Relaxed structures from a DFT study of one Pt atom on free-standing graphene with a single C vacancy whose 3 rim atoms are replaced by N

They can include metastable forms and reference structures, such as a clean host or a free molecule. Learned potentials proposed many of the starting structures, and made any amorphous part.

A slab (C68N3Pt, net moment 1 μB), relaxed in r2SCAN+rVV10:
72
Lattice="14.7285 0 0 -7.3642 12.7552 0 0 0 14" pbc="T T F"
C 7.362 0.003 6.127
C 7.361 1.419 6.147
C 4.902 4.248 6.141
C 2.453 4.255 6.138
C -2.459 5.67 6.126
C -0.003 5.677 6.113
C 2.453 5.67 6.099
C 4.907 5.67 6.121
C 7.361 5.672 6.147
C 9.815 5.67 6.143
C -1.232 6.38 6.102
C 1.226 6.38 6.088
C 3.68 6.378 6.098
C 6.136 6.385 6.136
C 8.586 6.385 6.145
C 11.042 6.377 6.125
C -3.683 7.793 6.117
C -1.229 7.795 6.084
C 1.225 7.795 6.073
C 3.679 7.795 6.095
C -2.455 8.502 6.098
C -0.002 8.504 6.075
C 2.451 8.503 6.084
C 4.906 8.503 6.129
C 9.819 8.5 6.145
C -2.449 9.917 6.107
C -0.002 9.922 6.083
C 2.446 9.918 6.107
C -3.671 10.622 6.149
C -1.226 10.63 6.099
C 1.223 10.631 6.1
C -1.227 12.048 6.12
C 1.223 12.049 6.125
C 4.912 0.001 6.151
C 9.812 0.003 6.17
C 4.896 1.416 6.165
C 9.825 1.418 6.201
C 3.65 2.11 6.197
C 6.127 2.127 6.151
C 8.594 2.127 6.169
C 3.672 3.535 6.16
C 6.132 3.544 6.151
C 8.589 3.544 6.168
C 11.049 3.537 6.202
C -1.23 3.56 6.214
C 1.222 3.558 6.191
C 9.818 4.248 6.168
C -0.004 4.266 6.173
C 7.36 4.253 6.152
C 12.267 4.256 6.173
C 6.138 7.807 6.151
C 8.585 7.807 6.157
C 7.361 8.538 6.187
C -4.895 9.914 6.173
C 4.893 9.917 6.18
C 3.668 10.625 6.165
C -6.099 10.651 6.248
C -3.67 12.037 6.178
C 3.666 12.04 6.208
C 2.416 1.396 6.268
C 1.189 2.15 6.315
C 11.069 2.113 6.256
C 7.363 9.965 6.257
C 6.097 10.65 6.304
N -6.06 12.002 6.304
C -4.91 12.711 6.254
C 12.302 1.4 6.357
C -1.199 2.153 6.361
C 4.9 12.716 6.356
N -0.005 1.535 6.501
N 6.032 11.991 6.492
Pt -7.332 12.73 7.927

A slab (C68N3Pt, net moment 1 μB), relaxed in r2SCAN+rVV10:
72
Lattice="14.7285 0 0 -7.3642 12.7552 0 0 0 14" pbc="T T F"
C -1.229 7.795 6.046
C 1.227 7.795 6.046
C -0.001 8.504 6.04
C -0.001 9.922 6.046
C 4.91 0.001 6.133
C 7.363 0.002 6.092
C 9.815 0.001 6.132
C 7.363 1.418 6.116
C 6.129 2.126 6.134
C 8.597 2.126 6.134
C 6.135 3.543 6.138
C 8.592 3.543 6.138
C 4.904 4.247 6.134
C 9.821 4.247 6.134
C -0.001 4.264 6.142
C 2.455 4.253 6.133
C 7.363 4.252 6.134
C 12.271 4.254 6.132
C -2.457 5.669 6.087
C -0.001 5.676 6.081
C 2.455 5.669 6.088
C 4.909 5.669 6.116
C 7.363 5.671 6.138
C 9.817 5.669 6.115
C -1.23 6.379 6.064
C 1.227 6.379 6.065
C 3.682 6.377 6.092
C 6.138 6.384 6.134
C 8.588 6.384 6.133
C 11.044 6.377 6.091
C -3.684 7.794 6.087
C 3.681 7.794 6.087
C -2.456 8.502 6.064
C 2.453 8.502 6.064
C 4.908 8.502 6.132
C 9.818 8.502 6.132
C -2.45 9.918 6.081
C 2.447 9.917 6.08
C -3.673 10.624 6.142
C -1.227 10.63 6.065
C 1.224 10.63 6.064
C 3.67 10.624 6.141
C -1.228 12.048 6.088
C 1.226 12.048 6.087
C 4.897 1.416 6.162
C 9.829 1.416 6.161
C 3.653 2.11 6.216
C 11.073 2.11 6.215
C 3.674 3.535 6.162
C 11.052 3.534 6.161
C -1.226 3.557 6.175
C 1.224 3.557 6.175
C 6.14 7.806 6.161
C 8.586 7.806 6.161
C 7.363 8.536 6.214
C -4.898 9.916 6.175
C 4.895 9.916 6.175
C -3.672 12.038 6.175
C 3.67 12.038 6.175
C 2.419 1.397 6.319
C 12.307 1.397 6.319
C -1.194 2.149 6.32
C 1.191 2.15 6.321
C 7.363 9.961 6.318
C -6.101 10.648 6.32
C 6.097 10.648 6.32
C -4.908 12.714 6.321
C 4.906 12.714 6.32
N -0.001 1.533 6.478
N -6.039 11.989 6.479
N 6.036 11.989 6.477
Pt -0.002 0 7.96

A slab (C68N3Pt, net moment 1 μB), relaxed in r2SCAN+rVV10:
72
Lattice="14.7285 0 0 -7.3642 12.7552 0 0 0 14" pbc="T T F"
C 4.91 0.008 6.132
C 7.363 0.009 6.096
C 9.815 0.008 6.131
C 7.363 1.425 6.118
C 6.129 2.132 6.135
C 8.597 2.132 6.133
C 6.134 3.549 6.146
C 8.592 3.549 6.144
C -2.458 4.264 6.146
C -0.001 4.276 6.149
C 2.456 4.264 6.149
C 4.904 4.254 6.147
C 7.363 4.258 6.149
C 9.821 4.253 6.144
C -2.458 5.679 6.118
C -0.001 5.687 6.11
C 2.455 5.679 6.121
C 4.909 5.676 6.147
C 9.817 5.675 6.144
C -3.685 6.385 6.126
C -1.23 6.389 6.1
C 1.228 6.389 6.102
C 3.683 6.385 6.129
C -3.684 7.801 6.127
C -1.229 7.804 6.086
C 1.226 7.804 6.088
C 3.681 7.801 6.131
C -2.456 8.51 6.103
C -0.001 8.512 6.079
C 2.453 8.51 6.106
C -2.45 9.925 6.112
C -0.001 9.929 6.076
C 2.447 9.925 6.114
C -1.227 10.638 6.087
C 1.224 10.638 6.088
C -1.228 12.055 6.096
C 1.225 12.055 6.096
C 4.897 1.422 6.153
C 9.829 1.422 6.151
C 3.652 2.116 6.19
C 11.074 2.116 6.186
C -1.19 2.159 6.245
C 1.187 2.159 6.248
C 3.673 3.542 6.16
C 11.053 3.542 6.156
C -1.227 3.569 6.173
C 1.225 3.57 6.175
C 7.363 5.677 6.167
C 6.138 6.389 6.171
C 8.587 6.39 6.169
C 6.139 7.81 6.206
C 8.586 7.81 6.204
C -4.911 8.507 6.173
C 4.907 8.507 6.177
C -4.897 9.92 6.213
C 4.895 9.92 6.216
C -3.673 10.63 6.171
C 3.67 10.63 6.173
C -3.673 12.045 6.186
C 3.67 12.045 6.185
C 2.416 1.405 6.26
C 12.311 1.405 6.255
N -0.001 1.516 6.296
C 7.363 8.54 6.261
C -4.909 12.722 6.309
C 4.906 12.722 6.305
C 7.363 9.964 6.362
C -6.1 10.651 6.362
C 6.097 10.651 6.363
N -6.038 11.994 6.5
N 6.036 11.995 6.494
Pt -0.004 0.054 7.924

A slab (C68N3Pt, net moment 1 μB), relaxed in r2SCAN+rVV10:
72
Lattice="14.7285 0 0 -7.3642 12.7552 0 0 0 14" pbc="T T F"
Pt -7.323 12.731 6.071
N 0.003 1.53 7.503
N 6.04 11.986 7.503
C 12.31 1.396 7.644
C -1.191 2.148 7.642
C 4.908 12.712 7.642
C 2.424 1.391 7.736
C 1.197 2.145 7.69
C 11.076 2.108 7.745
C 7.371 9.96 7.736
C -6.091 10.646 7.745
C 6.105 10.645 7.69
N -6.052 11.997 7.692
C -4.902 12.706 7.745
C 4.904 1.411 7.839
C 9.833 1.413 7.8
C 3.658 2.106 7.808
C 8.602 2.123 7.834
C 3.68 3.531 7.847
C 8.597 3.539 7.836
C 11.057 3.532 7.8
C -1.222 3.555 7.79
C 1.23 3.553 7.816
C 9.826 4.244 7.833
C -2.453 4.251 7.83
C 0.004 4.261 7.832
C 6.146 7.802 7.847
C 8.594 7.802 7.839
C -4.901 8.495 7.849
C 7.369 8.534 7.808
C -4.887 9.909 7.82
C 4.901 9.912 7.816
C -3.663 10.618 7.845
C 3.676 10.62 7.833
C -3.661 12.032 7.82
C 3.674 12.035 7.791
C -2.444 12.751 7.849
C 2.456 12.753 7.83
C 7.369 1.415 7.856
C 6.135 2.122 7.854
C 6.14 3.539 7.856
C 2.461 4.25 7.87
C 4.91 4.243 7.866
C 7.368 4.249 7.852
C -2.451 5.666 7.874
C 0.005 5.673 7.891
C 2.461 5.666 7.907
C 4.915 5.665 7.884
C 7.369 5.667 7.855
C 9.823 5.665 7.856
C -3.678 6.373 7.873
C -1.224 6.375 7.899
C 1.234 6.375 7.917
C 3.688 6.373 7.907
C 6.144 6.38 7.866
C 8.594 6.38 7.854
C -3.675 7.788 7.878
C -1.221 7.79 7.915
C 1.234 7.791 7.929
C 3.688 7.79 7.907
C -2.447 8.497 7.898
C 0.006 8.499 7.925
C 2.459 8.498 7.917
C 4.914 8.498 7.87
C -2.44 9.912 7.888
C 0.007 9.917 7.915
C 2.454 9.914 7.892
C -1.218 10.625 7.898
C 1.231 10.627 7.899
C -1.219 12.043 7.879
C 1.232 12.044 7.875
C 0.006 12.753 7.874
